Relaxed structures from a DFT study of an adatom of H on free-standing monolayer MoSi2N4

They can include metastable forms and reference structures, such as a clean host or a free molecule. Learned potentials proposed many of the starting structures, and made any amorphous part.

A slab (HMo36N144Si72, charge +2, net moment 1 μB), relaxed in r2SCAN+rVV10:
253
Lattice="17.3378 0 0 -8.6689 15.015 0 0 0 23" pbc="T T F"
N 1.445 0.835 7.486
N 4.334 0.835 7.492
N 7.224 0.835 7.493
N 10.114 0.835 7.491
N 13.003 0.835 7.486
N 15.893 0.835 7.486
N 0 3.338 7.486
N 2.89 3.337 7.49
N 5.779 3.337 7.493
N 8.669 3.337 7.493
N 11.558 3.337 7.49
N 14.448 3.338 7.486
N -1.445 5.84 7.488
N 1.445 5.839 7.492
N 4.335 5.839 7.493
N 7.224 5.839 7.493
N 10.114 5.839 7.493
N 13.003 5.839 7.492
N -2.89 8.342 7.491
N 0 8.342 7.491
N 2.89 8.342 7.493
N 5.779 8.342 7.493
N 8.669 8.342 7.493
N 11.558 8.342 7.493
N -4.335 10.844 7.491
N -1.445 10.844 7.492
N 1.445 10.844 7.491
N 4.335 10.844 7.492
N 7.224 10.844 7.49
N 10.113 10.844 7.492
N -5.779 13.346 7.488
N -2.89 13.347 7.491
N 0 13.347 7.491
N 2.889 13.346 7.488
N 5.779 13.346 7.486
N 8.669 13.346 7.486
Si 0.001 1.669 7.963
Si 2.89 1.669 7.969
Si 5.779 1.669 7.973
Si 8.669 1.669 7.973
Si 11.558 1.669 7.969
Si 14.447 1.669 7.963
Si -1.445 4.172 7.964
Si 1.445 4.171 7.969
Si 4.335 4.171 7.973
Si 7.224 4.171 7.973
Si 10.113 4.171 7.973
Si 13.003 4.171 7.969
Si -2.89 6.674 7.971
Si 0 6.674 7.971
Si 2.89 6.673 7.973
Si 5.779 6.673 7.973
Si 8.669 6.673 7.973
Si 11.558 6.673 7.973
Si -4.335 9.176 7.972
Si -1.445 9.176 7.972
Si 1.445 9.176 7.972
Si 4.335 9.175 7.973
Si 7.224 9.175 7.973
Si 10.113 9.175 7.973
Si -5.779 11.678 7.971
Si -2.89 11.678 7.972
Si 0 11.678 7.972
Si 2.889 11.678 7.97
Si 5.779 11.678 7.969
Si 8.669 11.678 7.969
Si -7.223 14.181 7.964
Si -4.334 14.181 7.971
Si -1.445 14.181 7.972
Si 1.444 14.181 7.97
Si 4.334 14.181 7.964
Si 7.224 14.18 7.962
N 0.002 1.67 9.707
N 2.888 1.671 9.714
N 5.779 1.669 9.715
N 8.67 1.67 9.715
N 11.56 1.671 9.713
N 14.446 1.67 9.707
N -1.445 4.171 9.708
N 1.446 4.168 9.714
N 4.334 4.171 9.715
N 7.224 4.171 9.716
N 10.114 4.171 9.715
N 13.002 4.168 9.714
N -2.89 6.672 9.713
N 0 6.672 9.713
N 2.89 6.672 9.715
N 5.779 6.673 9.716
N 8.669 6.673 9.716
N 11.558 6.672 9.715
N -4.335 9.175 9.714
N -1.445 9.175 9.714
N 1.445 9.175 9.715
N 4.336 9.176 9.715
N 7.224 9.176 9.715
N 10.113 9.176 9.715
N -5.78 11.679 9.713
N -2.89 11.679 9.714
N 0.001 11.679 9.714
N 2.891 11.679 9.713
N 5.782 11.679 9.713
N 8.666 11.679 9.713
N -7.224 14.181 9.708
N -4.335 14.182 9.713
N -1.445 14.182 9.714
N 1.446 14.182 9.713
N 4.334 14.181 9.708
N 7.224 14.179 9.707
Mo 0.002 -0.001 10.943
Mo 14.446 -0.001 10.943
Mo -1.445 2.506 10.943
Mo 2.89 0.001 10.953
Mo 5.779 0.001 10.955
Mo 8.669 0.001 10.955
Mo 11.558 0.001 10.953
Mo 1.445 2.503 10.956
Mo 4.334 2.503 10.956
Mo 7.224 2.503 10.956
Mo 10.114 2.503 10.956
Mo 13.003 2.503 10.956
Mo -2.89 5.005 10.953
Mo 0.001 5.005 10.953
Mo 2.89 5.005 10.957
Mo 5.779 5.005 10.957
Mo 8.669 5.005 10.956
Mo 11.558 5.005 10.956
Mo -4.335 7.507 10.955
Mo -1.445 7.507 10.954
Mo 1.445 7.507 10.955
Mo 4.335 7.507 10.956
Mo 7.224 7.507 10.957
Mo 10.113 7.507 10.956
Mo -5.78 10.01 10.955
Mo -2.89 10.01 10.954
Mo 0 10.01 10.954
Mo 2.89 10.01 10.955
Mo 5.78 10.01 10.956
Mo 8.668 10.01 10.956
Mo -7.225 12.512 10.953
Mo -4.335 12.513 10.954
Mo -1.445 12.513 10.954
Mo 1.445 12.513 10.954
Mo 4.335 12.512 10.953
Mo 7.224 12.512 10.956
N -0.022 1.656 12.195
N 2.888 1.667 12.199
N 5.779 1.668 12.197
N 8.669 1.668 12.197
N 11.56 1.667 12.199
N 14.47 1.656 12.195
N -1.444 4.167 12.193
N 1.443 4.17 12.2
N 4.334 4.171 12.198
N 7.224 4.171 12.198
N 10.114 4.171 12.198
N 13.005 4.17 12.199
N -2.889 6.672 12.196
N 0 6.672 12.196
N 2.889 6.673 12.197
N 5.779 6.673 12.198
N 8.669 6.673 12.198
N 11.559 6.673 12.197
N -4.335 9.176 12.196
N -1.445 9.175 12.195
N 1.445 9.176 12.196
N 4.334 9.176 12.197
N 7.224 9.176 12.198
N 10.114 9.176 12.197
N -5.781 11.679 12.195
N -2.89 11.679 12.195
N 0 11.679 12.195
N 2.891 11.679 12.196
N 5.779 11.68 12.199
N 8.669 11.68 12.199
N -7.228 14.183 12.192
N -4.336 14.182 12.195
N -1.445 14.181 12.195
N 1.446 14.182 12.195
N 4.338 14.183 12.192
N 7.224 14.207 12.194
Si 0.071 1.709 13.89
Si 2.908 1.672 13.936
Si 5.783 1.669 13.936
Si 8.665 1.669 13.937
Si 11.541 1.672 13.936
Si 14.378 1.709 13.891
Si -1.445 4.182 13.924
Si 1.457 4.185 13.937
Si 4.339 4.174 13.938
Si 7.224 4.172 13.938
Si 10.109 4.174 13.938
Si 12.992 4.185 13.936
Si -2.89 6.678 13.935
Si 0.001 6.678 13.935
Si 2.892 6.676 13.937
Si 5.78 6.673 13.938
Si 8.668 6.673 13.938
Si 11.556 6.676 13.937
Si -4.334 9.176 13.935
Si -1.445 9.177 13.934
Si 1.444 9.176 13.935
Si 4.333 9.172 13.937
Si 7.224 9.17 13.937
Si 10.115 9.172 13.936
Si -5.776 11.675 13.934
Si -2.888 11.678 13.934
Si -0.001 11.678 13.934
Si 2.886 11.675 13.934
Si 5.773 11.66 13.936
Si 8.675 11.66 13.936
Si 7.224 14.097 13.889
Si -7.215 14.175 13.923
Si -4.33 14.179 13.934
Si -1.445 14.18 13.935
Si 1.441 14.179 13.934
Si 4.325 14.175 13.923
N 1.448 0.834 14.425
N 4.338 0.832 14.424
N 7.224 0.833 14.421
N 10.11 0.832 14.424
N 13 0.834 14.425
N 0.001 3.34 14.426
N 2.891 3.337 14.425
N 5.78 3.336 14.422
N 8.668 3.336 14.422
N 11.558 3.337 14.424
N 14.447 3.339 14.426
N -1.445 5.838 14.421
N 1.445 5.844 14.425
N 4.334 5.84 14.422
N 7.224 5.839 14.422
N 10.114 5.84 14.422
N 13.003 5.844 14.424
N -2.889 8.342 14.42
N -0.001 8.342 14.42
N 2.888 8.342 14.421
N 5.778 8.341 14.422
N 8.67 8.341 14.422
N 11.56 8.342 14.421
N -4.333 10.844 14.419
N -1.445 10.844 14.418
N 1.444 10.844 14.419
N 4.33 10.841 14.424
N 7.224 10.842 14.424
N 10.118 10.841 14.424
N -5.78 13.347 14.42
N -2.889 13.346 14.419
N 0 13.346 14.419
N 2.89 13.347 14.42
N 5.777 13.343 14.425
N 8.671 13.344 14.425
N 15.893 0.833 14.486
H 15.895 0.829 15.514

A slab (HMo36N144Si72, charge +1), relaxed in r2SCAN+rVV10:
253
Lattice="17.3378 0 0 -8.6689 15.015 0 0 0 23" pbc="T T F"
N 1.446 0.834 7.485
N 4.335 0.835 7.49
N 7.224 0.835 7.49
N 10.114 0.835 7.49
N 13.002 0.834 7.485
N 15.893 0.834 7.485
N 0.001 3.338 7.485
N 2.89 3.337 7.489
N 5.779 3.337 7.49
N 8.669 3.337 7.49
N 11.558 3.337 7.489
N 14.448 3.338 7.485
N -1.445 5.84 7.487
N 1.445 5.839 7.49
N 4.335 5.839 7.49
N 7.224 5.839 7.49
N 10.113 5.839 7.49
N 13.003 5.839 7.49
N -2.89 8.342 7.489
N 0 8.342 7.489
N 2.89 8.341 7.49
N 5.78 8.341 7.49
N 8.669 8.341 7.49
N 11.558 8.341 7.49
N -4.334 10.844 7.489
N -1.445 10.844 7.489
N 1.445 10.844 7.489
N 4.335 10.844 7.49
N 7.224 10.844 7.489
N 10.113 10.844 7.49
N -5.778 13.346 7.487
N -2.889 13.347 7.489
N 0 13.347 7.489
N 2.889 13.346 7.487
N 5.779 13.346 7.485
N 8.669 13.346 7.485
Si 0.001 1.669 7.969
Si 2.891 1.669 7.975
Si 5.78 1.669 7.978
Si 8.668 1.669 7.978
Si 11.557 1.669 7.975
Si 14.447 1.669 7.969
Si -1.445 4.173 7.971
Si 1.446 4.172 7.975
Si 4.335 4.171 7.978
Si 7.224 4.171 7.979
Si 10.113 4.171 7.978
Si 13.002 4.172 7.975
Si -2.89 6.674 7.976
Si 0 6.674 7.976
Si 2.891 6.674 7.978
Si 5.78 6.673 7.979
Si 8.669 6.673 7.979
Si 11.558 6.674 7.978
Si -4.335 9.176 7.978
Si -1.445 9.176 7.977
Si 1.445 9.176 7.978
Si 4.335 9.175 7.978
Si 7.224 9.175 7.978
Si 10.113 9.175 7.978
Si -5.779 11.678 7.976
Si -2.889 11.678 7.977
Si 0 11.678 7.977
Si 2.889 11.678 7.976
Si 5.779 11.677 7.975
Si 8.669 11.677 7.975
Si -7.223 14.18 7.971
Si -4.333 14.181 7.976
Si -1.445 14.181 7.978
Si 1.444 14.181 7.976
Si 4.333 14.18 7.971
Si 7.224 14.18 7.969
N 0.002 1.67 9.709
N 2.889 1.671 9.715
N 5.779 1.669 9.716
N 8.669 1.669 9.716
N 11.559 1.671 9.715
N 14.446 1.67 9.709
N -1.445 4.172 9.71
N 1.446 4.169 9.715
N 4.334 4.171 9.717
N 7.224 4.171 9.717
N 10.114 4.171 9.717
N 13.002 4.169 9.715
N -2.89 6.673 9.715
N 0.001 6.673 9.715
N 2.89 6.673 9.717
N 5.78 6.673 9.717
N 8.669 6.673 9.717
N 11.558 6.673 9.717
N -4.335 9.175 9.716
N -1.445 9.175 9.715
N 1.445 9.175 9.716
N 4.336 9.176 9.717
N 7.224 9.176 9.717
N 10.113 9.176 9.716
N -5.78 11.678 9.715
N -2.89 11.679 9.715
N 0 11.679 9.715
N 2.89 11.678 9.715
N 5.782 11.678 9.715
N 8.667 11.678 9.715
N -7.223 14.18 9.71
N -4.335 14.182 9.715
N -1.445 14.182 9.715
N 1.445 14.182 9.715
N 4.334 14.18 9.71
N 7.224 14.178 9.709
Mo -1.445 2.506 10.946
Mo -8.666 15.013 10.946
Mo 5.777 15.013 10.946
Mo 2.891 0.001 10.957
Mo 5.78 0 10.959
Mo 8.669 0 10.959
Mo 11.558 0.001 10.957
Mo 1.446 2.503 10.96
Mo 4.335 2.503 10.961
Mo 7.224 2.503 10.961
Mo 10.113 2.503 10.961
Mo 13.002 2.503 10.96
Mo -2.89 5.006 10.957
Mo 0.001 5.006 10.957
Mo 2.89 5.005 10.961
Mo 5.78 5.005 10.961
Mo 8.669 5.005 10.961
Mo 11.558 5.005 10.961
Mo -4.335 7.508 10.959
Mo -1.445 7.507 10.959
Mo 1.445 7.508 10.959
Mo 4.335 7.507 10.961
Mo 7.224 7.507 10.961
Mo 10.113 7.507 10.961
Mo -5.779 10.01 10.959
Mo -2.89 10.01 10.959
Mo 0 10.01 10.959
Mo 2.89 10.01 10.959
Mo 5.78 10.009 10.961
Mo 8.669 10.009 10.961
Mo -7.224 12.511 10.957
Mo -4.335 12.513 10.959
Mo -1.445 12.513 10.959
Mo 1.445 12.513 10.959
Mo 4.334 12.511 10.957
Mo 7.224 12.511 10.96
N -0.021 1.656 12.199
N 2.889 1.667 12.206
N 5.779 1.668 12.205
N 8.669 1.668 12.205
N 11.56 1.667 12.206
N 14.47 1.656 12.199
N -1.445 4.167 12.199
N 1.443 4.171 12.206
N 4.334 4.171 12.206
N 7.224 4.171 12.205
N 10.114 4.171 12.206
N 13.005 4.171 12.206
N -2.89 6.672 12.203
N 0 6.672 12.203
N 2.89 6.673 12.205
N 5.779 6.673 12.205
N 8.669 6.673 12.205
N 11.559 6.673 12.205
N -4.335 9.176 12.203
N -1.445 9.175 12.203
N 1.445 9.176 12.204
N 4.335 9.176 12.205
N 7.224 9.176 12.206
N 10.114 9.176 12.205
N -5.78 11.679 12.203
N -2.89 11.679 12.203
N 0 11.679 12.203
N 2.891 11.679 12.203
N 5.779 11.68 12.206
N 8.669 11.68 12.206
N -7.227 14.183 12.199
N -4.335 14.181 12.203
N -1.445 14.181 12.203
N 1.446 14.181 12.203
N 4.338 14.183 12.199
N 7.224 14.206 12.199
Si 0.073 1.71 13.891
Si 2.909 1.673 13.939
Si 5.784 1.669 13.94
Si 8.664 1.669 13.94
Si 11.539 1.673 13.939
Si 14.376 1.71 13.892
Si -1.445 4.182 13.926
Si 1.458 4.185 13.939
Si 4.34 4.174 13.941
Si 7.224 4.172 13.941
Si 10.108 4.174 13.941
Si 12.99 4.185 13.939
Si -2.891 6.678 13.937
Si 0.001 6.678 13.937
Si 2.893 6.677 13.94
Si 5.78 6.673 13.941
Si 8.668 6.673 13.941
Si 11.556 6.677 13.94
Si -4.334 9.176 13.939
Si -1.445 9.177 13.938
Si 1.444 9.176 13.939
Si 4.333 9.171 13.94
Si 7.224 9.169 13.941
Si 10.115 9.171 13.94
Si -5.776 11.675 13.937
Si -2.888 11.678 13.938
Si -0.001 11.678 13.938
Si 2.886 11.675 13.937
Si 5.773 11.66 13.939
Si 8.675 11.66 13.939
Si 7.224 14.097 13.891
Si -7.214 14.175 13.926
Si -4.33 14.179 13.937
Si -1.445 14.18 13.939
Si 1.44 14.179 13.937
Si 4.325 14.175 13.926
N 1.448 0.834 14.435
N 4.339 0.832 14.435
N 7.224 0.833 14.433
N 10.11 0.832 14.435
N 13 0.834 14.434
N 0.002 3.34 14.435
N 2.891 3.338 14.435
N 5.78 3.336 14.434
N 8.668 3.336 14.434
N 11.557 3.338 14.435
N 14.446 3.34 14.435
N -1.445 5.838 14.43
N 1.445 5.844 14.435
N 4.335 5.84 14.434
N 7.224 5.839 14.434
N 10.114 5.84 14.434
N 13.003 5.844 14.435
N -2.889 8.342 14.431
N -0.001 8.342 14.431
N 2.889 8.342 14.433
N 5.779 8.341 14.434
N 8.67 8.341 14.434
N 11.56 8.342 14.433
N -4.334 10.844 14.431
N -1.445 10.844 14.431
N 1.444 10.844 14.431
N 4.331 10.841 14.435
N 7.224 10.842 14.435
N 10.117 10.841 14.435
N -5.78 13.347 14.43
N -2.889 13.346 14.431
N 0 13.346 14.431
N 2.89 13.347 14.43
N 5.778 13.344 14.435
N 8.671 13.344 14.435
N 15.893 0.834 14.487
H 15.894 0.833 15.515

A slab (HMo36N144Si72, net moment 1 μB), relaxed in r2SCAN+rVV10:
253
Lattice="17.3378 0 0 -8.6689 15.015 0 0 0 23" pbc="T T F"
N 1.444 0.834 7.009
N 4.334 0.835 7.011
N 7.224 0.835 7.01
N 10.114 0.835 7.011
N 13.004 0.834 7.009
N 15.893 0.841 6.988
N 0 3.339 7.007
N 2.889 3.336 7.011
N 5.779 3.337 7.01
N 8.668 3.337 7.01
N 11.558 3.336 7.011
N 14.447 3.339 7.007
N -1.445 5.84 7.006
N 1.445 5.839 7.009
N 4.335 5.839 7.01
N 7.224 5.839 7.01
N 10.113 5.839 7.01
N 13.003 5.839 7.009
N -2.89 8.342 7.006
N 0 8.342 7.006
N 2.89 8.341 7.009
N 5.78 8.342 7.011
N 8.668 8.342 7.011
N 11.558 8.341 7.009
N -4.334 10.844 7.006
N -1.445 10.844 7.006
N 1.443 10.843 7.006
N 4.333 10.843 7.007
N 7.224 10.845 7.009
N 10.115 10.843 7.007
N -5.778 13.346 7.007
N -2.89 13.347 7.009
N -0.001 13.347 7.009
N 2.888 13.346 7.007
N 5.773 13.343 6.988
N 8.674 13.343 6.988
Si -0.002 1.669 7.502
Si 2.888 1.667 7.507
Si 5.779 1.669 7.506
Si 8.669 1.669 7.506
Si 11.56 1.667 7.507
Si 14.45 1.669 7.502
Si -1.445 4.172 7.502
Si 1.444 4.171 7.505
Si 4.334 4.17 7.506
Si 7.224 4.171 7.506
Si 10.113 4.17 7.506
Si 13.003 4.171 7.505
Si -2.89 6.674 7.503
Si 0 6.674 7.503
Si 2.89 6.673 7.505
Si 5.779 6.673 7.506
Si 8.668 6.673 7.506
Si 11.558 6.673 7.505
Si -4.334 9.176 7.503
Si -1.445 9.176 7.502
Si 1.444 9.176 7.503
Si 4.334 9.176 7.505
Si 7.224 9.178 7.507
Si 10.113 9.176 7.505
Si -5.778 11.678 7.502
Si -2.89 11.678 7.503
Si -0.001 11.678 7.503
Si 2.888 11.678 7.502
Si 5.778 11.68 7.502
Si 8.67 11.68 7.502
Si -7.225 14.179 7.502
Si -4.335 14.181 7.505
Si -1.445 14.181 7.505
Si 1.445 14.181 7.505
Si 4.335 14.179 7.502
Si 7.224 14.181 7.465
N -0.004 1.673 9.237
N 2.886 1.666 9.242
N 5.778 1.669 9.241
N 8.67 1.669 9.241
N 11.562 1.666 9.242
N 14.452 1.673 9.237
N -1.445 4.175 9.237
N 1.444 4.171 9.24
N 4.334 4.17 9.241
N 7.224 4.171 9.241
N 10.114 4.17 9.241
N 13.004 4.171 9.24
N -2.89 6.675 9.237
N 0 6.675 9.237
N 2.889 6.673 9.239
N 5.78 6.674 9.241
N 8.668 6.674 9.241
N 11.558 6.673 9.239
N -4.333 9.175 9.237
N -1.445 9.176 9.237
N 1.443 9.175 9.237
N 4.334 9.176 9.24
N 7.224 9.18 9.242
N 10.114 9.176 9.24
N -5.776 11.676 9.237
N -2.888 11.677 9.237
N -0.002 11.677 9.237
N 2.886 11.676 9.237
N 5.772 11.679 9.237
N 8.675 11.679 9.237
N -7.222 14.175 9.237
N -4.335 14.18 9.24
N -1.445 14.181 9.239
N 1.445 14.18 9.24
N 4.332 14.175 9.237
N 7.224 14.181 9.19
Mo 5.779 0 10.483
Mo 8.668 0 10.483
Mo -1.445 2.508 10.48
Mo 1.439 2.503 10.483
Mo 4.331 2.501 10.485
Mo 7.224 2.502 10.484
Mo 10.117 2.5 10.485
Mo 13.009 2.503 10.483
Mo -2.89 5.008 10.481
Mo -0.001 5.008 10.481
Mo 2.889 5.005 10.483
Mo 5.779 5.005 10.484
Mo 8.669 5.005 10.484
Mo 11.558 5.005 10.483
Mo -4.334 7.508 10.482
Mo -1.445 7.509 10.482
Mo 1.444 7.508 10.482
Mo 4.334 7.507 10.483
Mo 7.224 7.511 10.485
Mo 10.114 7.507 10.483
Mo -5.777 10.009 10.481
Mo -2.889 10.009 10.482
Mo -0.001 10.009 10.482
Mo 2.887 10.009 10.481
Mo 5.776 10.015 10.483
Mo 8.672 10.015 10.483
Mo -7.219 12.51 10.48
Mo -4.333 12.511 10.481
Mo -1.445 12.512 10.482
Mo 1.442 12.511 10.481
Mo 4.329 12.51 10.481
Mo 7.224 12.536 10.471
Mo -5.782 15.01 10.483
Mo 2.892 15.01 10.483
Mo 5.799 15.003 10.471
Mo 8.648 15.003 10.471
N 7.224 14.181 11.607
N -0.014 1.663 11.724
N 2.883 1.665 11.727
N 5.778 1.667 11.727
N 8.67 1.667 11.727
N 11.565 1.664 11.727
N 14.462 1.663 11.724
N -1.445 4.176 11.722
N 1.444 4.172 11.723
N 4.333 4.17 11.727
N 7.224 4.171 11.728
N 10.115 4.17 11.727
N 13.004 4.172 11.723
N -2.89 6.675 11.726
N -0.001 6.675 11.726
N 2.889 6.674 11.726
N 5.779 6.675 11.727
N 8.669 6.675 11.727
N 11.559 6.674 11.726
N -4.333 9.175 11.726
N -1.445 9.176 11.726
N 1.443 9.175 11.726
N 4.333 9.176 11.723
N 7.224 9.184 11.727
N 10.115 9.176 11.723
N -5.775 11.676 11.722
N -2.889 11.677 11.726
N -0.001 11.677 11.726
N 2.885 11.676 11.723
N 5.777 11.693 11.724
N 8.671 11.693 11.724
N -7.236 14.172 11.724
N -4.334 14.18 11.723
N -1.445 14.18 11.726
N 1.444 14.179 11.723
N 4.346 14.172 11.724
Si -0.016 1.645 13.459
Si 14.464 1.645 13.459
Si 2.882 1.664 13.463
Si 5.777 1.667 13.462
Si 8.671 1.667 13.462
Si 11.566 1.664 13.463
Si -1.445 4.165 13.459
Si 1.44 4.166 13.459
Si 4.332 4.17 13.462
Si 7.224 4.171 13.463
Si 10.116 4.169 13.462
Si 13.008 4.166 13.459
Si -2.89 6.672 13.461
Si -0.001 6.672 13.461
Si 2.889 6.674 13.461
Si 5.779 6.676 13.463
Si 8.668 6.676 13.462
Si 11.559 6.673 13.461
Si -4.336 9.177 13.461
Si -1.445 9.176 13.461
Si 1.446 9.177 13.461
Si 4.336 9.182 13.459
Si 7.224 9.185 13.463
Si 10.111 9.182 13.458
Si -5.785 11.681 13.459
Si -2.892 11.679 13.461
Si 0.001 11.679 13.461
Si 2.895 11.681 13.459
Si 5.791 11.704 13.458
Si 8.656 11.704 13.458
Si -7.253 14.179 13.458
Si -4.341 14.18 13.459
Si -1.445 14.18 13.461
Si 1.451 14.18 13.459
Si 4.363 14.179 13.458
N -0.001 3.328 13.944
N 14.449 3.328 13.944
N 4.341 10.849 13.944
N 10.106 10.85 13.944
N -5.788 13.35 13.944
N 2.897 13.35 13.944
N 1.437 0.83 13.958
N 4.33 0.833 13.955
N 7.224 0.834 13.956
N 10.117 0.833 13.955
N 13.011 0.83 13.958
N 15.893 0.846 14.022
N 2.887 3.334 13.955
N 5.778 3.336 13.957
N 8.669 3.336 13.957
N 11.561 3.334 13.955
N -1.445 5.836 13.955
N 1.444 5.837 13.954
N 4.334 5.839 13.956
N 7.224 5.84 13.957
N 10.113 5.839 13.956
N 13.003 5.837 13.954
N -2.89 8.341 13.956
N 0 8.341 13.956
N 2.891 8.343 13.954
N 5.78 8.345 13.955
N 8.667 8.345 13.955
N 11.556 8.343 13.954
N -4.337 10.846 13.955
N -1.445 10.845 13.956
N 1.447 10.846 13.955
N 7.224 10.853 13.958
N -2.892 13.348 13.954
N 0.002 13.348 13.954
N 5.769 13.341 14.022
N 8.679 13.341 14.022
Si 7.224 14.181 14.539
H 7.224 14.181 16.012
